Relaxed structures: R-3m Sr3V2O8(01-15) on I-42d CuAlSe2(103)

1 cell of Sr3V2O8(01-15) on 1 of CuAlSe2(103), with [2-1-10] along [010]; the film is strained by −0.1% and −4.5% in the plane and +2.3% along its normal. The learned potential PET-MAD placed the film on the substrate, for up to three pairs of terminations. DFT then relaxed up to 6 Å on each side of the interface, with the rest of the substrate held and the rest of the film rigid, and the same atoms of each slab alone.

The interface (16 Al, 16 Cu, 48 O, 32 Se, 18 Sr and 12 V atoms), relaxed in r2SCAN+rVV10:
142
Lattice="5.5753 0 0 -2.7877 10.0129 0 0 0 57.6" pbc="T T F"
Se -1.741 9.312 7.162
Se -1.481 5.567 7.743
Cu 2.582 0.673 8.006
Cu -0.474 7.664 8.316
Se 4.288 1.742 9.026
Al -0.52 3.994 9.05
Al -2.702 9.728 9.25
Se 1.439 7.807 9.729
Cu 3.124 5.856 9.886
Se 1.383 4.074 10.473
Cu 2.736 2.078 10.853
Se 1.383 0.131 11.262
Al 0.034 8.25 11.607
Se -1.393 6.338 12.009
Al 0 4.428 12.403
Se 4.181 2.516 12.793
Cu 0 0.585 13.17
Se 1.382 8.677 13.553
Cu 2.788 6.756 13.936
Se 1.394 4.825 14.313
Al 2.788 2.914 14.703
Se 1.405 0.992 15.086
Al 0 9.084 15.469
Se -1.394 7.173 15.859
Cu 0 5.242 16.236
Se 4.17 3.321 16.619
Cu 0 1.4 17.002
Se 1.394 9.482 17.379
Al 2.788 7.57 17.769
Se 1.405 5.649 18.152
Al 2.788 3.728 18.535
Se 1.394 1.816 18.925
Cu 0 9.898 19.302
Se -1.405 7.977 19.685
Cu 0 6.056 20.068
Se 4.181 4.125 20.445
Al 0 2.214 20.835
Se 4.193 0.293 21.218
Al 2.788 8.384 21.601
Se 1.394 6.473 21.991
Cu 2.788 4.542 22.368
Se 1.382 2.621 22.751
Cu 2.788 0.7 23.134
Se -1.394 8.782 23.511
Al 0 6.87 23.901
Se 4.193 4.949 24.284
Al 0 3.028 24.667
Se 4.181 1.116 25.057
Cu 2.788 9.199 25.434
Se 1.355 7.301 25.854
Cu 2.814 5.42 26.203
Se 1.436 3.461 26.525
Al 2.775 1.513 26.947
Se -1.406 9.619 27.353
Al 0.014 7.741 27.815
Se -1.437 5.855 28.178
Cu -0.055 3.906 28.33
Se 4.25 1.938 28.786
Cu 2.79 9.961 29.334
Se 1.298 8.115 29.818
Al 2.675 6.196 30.05
Se 1.275 4.29 30.285
Al 2.745 2.415 30.548
Se 1.59 0.456 31.073
O 3.352 6.296 31.72
O 3.685 2.838 32.055
Sr -0.471 4.881 33
O 2.566 8.687 32.972
V 2.683 7.038 33.196
O 1.038 3.085 33.251
Sr -0.242 1.046 33.387
Sr -0.152 8.77 33.394
V 2.643 2.735 33.499
O 1.142 6.561 33.722
O 2.84 1.169 34.13
O -1.672 6.73 34.343
O 3.331 3.834 34.563
O -1.502 9.268 35.53
O 0.038 1.916 35.598
O 1.21 9.162 35.583
O 0.115 4.764 35.947
Sr -0.169 7.18 36.549
V 2.669 9.055 36.469
Sr 2.663 5.029 36.565
Sr 2.635 1.044 36.698
V -0.067 3.203 36.668
O 2.728 7.45 37.051
O 4.05 3.066 37.568
O 1.28 3.013 37.706
O 5.487 0.097 37.804
O -0.089 8.598 38.507
O -1.494 5.729 38.668
O 1.313 5.732 38.664
O 2.699 1.201 39.225
V -0.089 5.531 39.627
Sr -0.089 1.518 39.73
Sr 2.698 3.635 39.741
Sr 2.699 7.587 39.729
V -0.089 9.637 39.845
O -0.085 3.954 40.245
O -1.493 9.439 40.805
O 1.316 9.437 40.804
O -0.088 6.565 40.968
O 2.699 5.054 41.671
O 1.294 2.184 41.832
O 4.101 2.187 41.829
O 2.699 7.669 42.39
V 2.699 1.986 42.792
Sr 5.486 0.09 42.905
Sr -0.088 4.042 42.894
Sr -0.089 7.987 42.895
V 2.699 6.093 43.01
O 2.702 0.409 43.41
O -1.472 5.892 43.968
O 1.295 5.894 43.97
O 2.699 3.02 44.133
O -0.089 1.509 44.836
O -1.475 8.655 44.993
O 1.294 8.652 44.997
O 0.024 4.164 45.542
Sr 2.695 4.493 45.985
V 2.689 8.481 45.953
Sr 2.701 0.476 46.116
V -0.087 2.579 46.146
Sr -0.091 6.607 46.11
O 2.625 6.901 46.617
O 4.009 2.439 46.982
O 1.27 2.355 47.172
O 2.63 9.644 47.176
O -0.355 8.212 47.896
O -1.3 5.057 47.997
O 1.459 5.167 48.683
O 2.882 0.768 48.93
Sr 2.783 3.134 49.051
Sr 3.049 7.056 49.174
Sr -0.048 0.76 49.278
V -0.138 4.824 49.259
V -0.022 9.102 49.335
O -0.244 3.17 49.791
O 1.458 8.709 50.028
O -1.384 8.992 50.31
O -0.683 5.859 50.427

The strained slab of R-3m Sr3V2O8(01-15) alone (48 O, 18 Sr and 12 V atoms), relaxed in r2SCAN+rVV10:
78
Lattice="5.5753 0 0 -2.7877 10.0129 0 0 0 32" pbc="T T F"
O 3.317 5.814 6.905
O 4.029 2.698 7.02
O 1.191 2.987 7.301
O 2.926 8.505 7.546
Sr -0.098 0.912 8.036
V 2.668 2.576 7.993
V 2.784 6.854 8.07
Sr -0.401 4.629 8.16
Sr -0.152 8.547 8.273
O 2.54 0.893 8.382
O 1.174 6.531 8.626
O -1.644 6.602 9.344
O 3.018 3.439 9.447
O 0.072 2.026 10.15
O 1.387 9.344 10.123
O -1.349 9.224 10.364
O 0.063 4.773 10.699
Sr 2.736 1.187 11.21
Sr 2.74 5.064 11.215
V 2.724 9.096 11.17
Sr -0.047 7.179 11.337
V -0.013 3.195 11.37
O 2.574 7.509 11.768
O 4.15 3.029 12.319
O 1.361 3.025 12.354
O 5.474 0.14 12.489
O -0.102 8.642 13.192
O 1.3 5.775 13.35
O -1.507 5.772 13.353
O 2.686 1.244 13.91
V -0.102 5.574 14.313
Sr -0.102 1.561 14.416
Sr 2.685 3.678 14.426
Sr 2.686 7.63 14.415
V -0.102 9.68 14.53
O -0.099 3.997 14.931
O -1.506 9.482 15.49
O 1.303 9.48 15.489
O -0.101 6.608 15.654
O 2.686 5.097 16.357
O 1.28 2.227 16.517
O 4.088 2.23 16.514
O 2.686 7.712 17.075
V 2.686 2.029 17.477
Sr 5.473 0.133 17.59
Sr -0.101 4.085 17.579
Sr -0.102 8.03 17.58
V 2.686 6.136 17.695
O 2.689 0.452 18.095
O -1.485 5.935 18.654
O 1.282 5.937 18.655
O 2.686 3.063 18.818
O -0.102 1.552 19.521
O -1.488 8.698 19.679
O 1.28 8.695 19.682
O 0.011 4.207 20.227
V 2.676 8.524 20.638
Sr 2.682 4.536 20.67
Sr 2.688 0.519 20.802
V -0.1 2.622 20.831
Sr -0.105 6.65 20.796
O 2.612 6.944 21.302
O 3.995 2.482 21.667
O 1.257 2.398 21.857
O 2.617 9.687 21.862
O -0.368 8.255 22.581
O -1.313 5.1 22.683
O 1.446 5.21 23.369
O 2.869 0.811 23.615
Sr 2.769 3.177 23.736
V -0.152 4.867 23.944
Sr 3.036 7.099 23.86
Sr -0.061 0.803 23.963
V -0.035 9.145 24.02
O -0.257 3.213 24.476
O 1.445 8.752 24.713
O -1.397 9.035 24.995
O -0.696 5.902 25.112

The interface (16 Al, 16 Cu, 48 O, 32 Se, 18 Sr and 12 V atoms), relaxed in r2SCAN+rVV10:
142
Lattice="5.5753 0 0 -2.7877 10.0129 0 0 0 57.6" pbc="T T F"
Se 4.118 0.871 7.226
Se 1.421 7.025 8.106
Al 2.247 9.253 8.435
Se 1.452 3.224 9.131
Cu 3.148 1.113 9.32
Al 2.392 5.332 9.393
Se -1.408 9.386 9.874
Cu 0.199 7.5 10.123
Se -1.244 5.587 10.684
Al 0.033 3.53 10.994
Se 4.177 1.663 11.431
Al 2.832 9.792 11.801
Se 1.409 7.893 12.191
Cu 2.787 5.924 12.49
Se 1.382 4.021 12.955
Cu 2.788 2.099 13.338
Se 1.394 0.169 13.715
Al 0 8.27 14.104
Se -1.382 6.349 14.488
Al 0 4.428 14.871
Se 4.181 2.516 15.261
Cu 0 0.585 15.638
Se 1.382 8.677 16.021
Cu 2.788 6.756 16.404
Se 1.394 4.825 16.781
Al 2.788 2.914 17.171
Se 1.405 0.992 17.554
Al 0 9.084 17.937
Se -1.394 7.173 18.327
Cu 0 5.242 18.704
Se 4.17 3.321 19.087
Cu 0 1.4 19.47
Se 1.394 9.482 19.847
Al 2.788 7.57 20.236
Se 1.405 5.649 20.62
Al 2.788 3.728 21.003
Se 1.394 1.816 21.392
Cu 0 9.898 21.77
Se -1.405 7.977 22.153
Cu 0 6.056 22.536
Se 4.181 4.125 22.913
Al 0 2.214 23.302
Se 4.193 0.293 23.686
Al 2.788 8.384 24.069
Se 1.394 6.473 24.459
Cu 2.788 4.542 24.836
Se 1.382 2.621 25.219
Cu 2.788 0.7 25.602
Se -1.394 8.782 25.979
Al 0.087 6.92 26.498
Se -1.382 5.019 26.757
Al -0.012 3.099 27.081
Se 4.269 1.105 27.384
Cu 2.696 9.104 27.927
Se 1.403 7.2 28.579
Cu 3.014 5.405 28.817
Se 1.464 3.48 28.916
Al 2.7 1.437 29.131
Se -1.091 9.349 29.515
Cu -0.442 3.868 30.213
Cu 5.445 0.202 30.508
Se -1.497 5.805 30.94
Al 0.234 7.463 30.88
Se 4.012 1.933 31.017
O 1.309 6.591 32.122
O -0.092 8.73 32.245
O 2.652 9.387 32.494
O 1.169 3.752 32.796
Sr 1.208 1.306 33.231
V 1.125 5.361 33.337
V 1.155 9.384 33.291
Sr 3.898 3.597 33.432
Sr -1.86 7.465 33.576
O 3.612 0.936 33.885
O -0.276 5.562 34.306
O 2.449 5.5 34.419
O 1.34 8.403 34.664
O -1.625 9.873 35.272
O -0.244 2.681 35.361
O 2.563 2.818 35.532
O -1.65 7.234 36.065
V 1.098 2.935 36.395
Sr 3.885 0.871 36.474
Sr 3.907 4.826 36.547
Sr 1.085 6.931 36.502
V -1.675 8.847 36.623
O 0.991 4.52 37.001
O -0.28 9.045 37.58
O 2.502 9.058 37.577
O 1.073 1.879 37.723
O 3.86 3.39 38.426
O -0.313 6.256 38.584
O 2.455 6.26 38.587
O 3.86 0.775 39.145
V -1.715 6.458 39.547
Sr 1.073 4.402 39.649
Sr 1.072 0.457 39.65
Sr 1.072 8.354 39.66
V 3.86 2.351 39.765
O -1.712 8.035 40.165
O 2.456 2.55 40.725
O -0.31 2.552 40.723
O 3.861 5.423 40.888
O 1.073 6.935 41.591
O 2.474 9.801 41.749
O -0.333 9.805 41.752
O 1.072 4.32 42.309
V 1.072 10.003 42.712
Sr 1.072 1.886 42.825
Sr 3.86 4.002 42.815
Sr -1.714 7.947 42.814
V 1.073 5.896 42.929
O 3.864 1.567 43.33
O -0.332 6.095 43.889
O 2.477 6.097 43.888
O 1.073 8.968 44.053
O 1.073 0.467 44.756
O -0.333 3.337 44.917
O 2.474 3.333 44.913
O -1.603 7.825 45.461
V 1.062 3.507 45.873
Sr 1.069 7.495 45.904
Sr 3.863 1.499 46.036
Sr 3.857 5.382 46.03
V -1.713 9.41 46.066
O 0.998 5.087 46.537
O 2.382 9.549 46.901
O 1.003 2.345 47.096
O -0.356 9.634 47.091
O 3.594 3.777 47.815
O 2.649 6.931 47.917
O -0.167 6.822 48.603
O 4.044 1.208 48.849
Sr 1.156 8.855 48.971
Sr 1.423 4.932 49.094
Sr 1.114 1.216 49.197
V -1.765 7.165 49.179
V 3.927 2.887 49.255
O -1.87 8.819 49.71
O -0.168 3.279 49.948
O 2.565 2.997 50.229
O 3.266 6.13 50.347
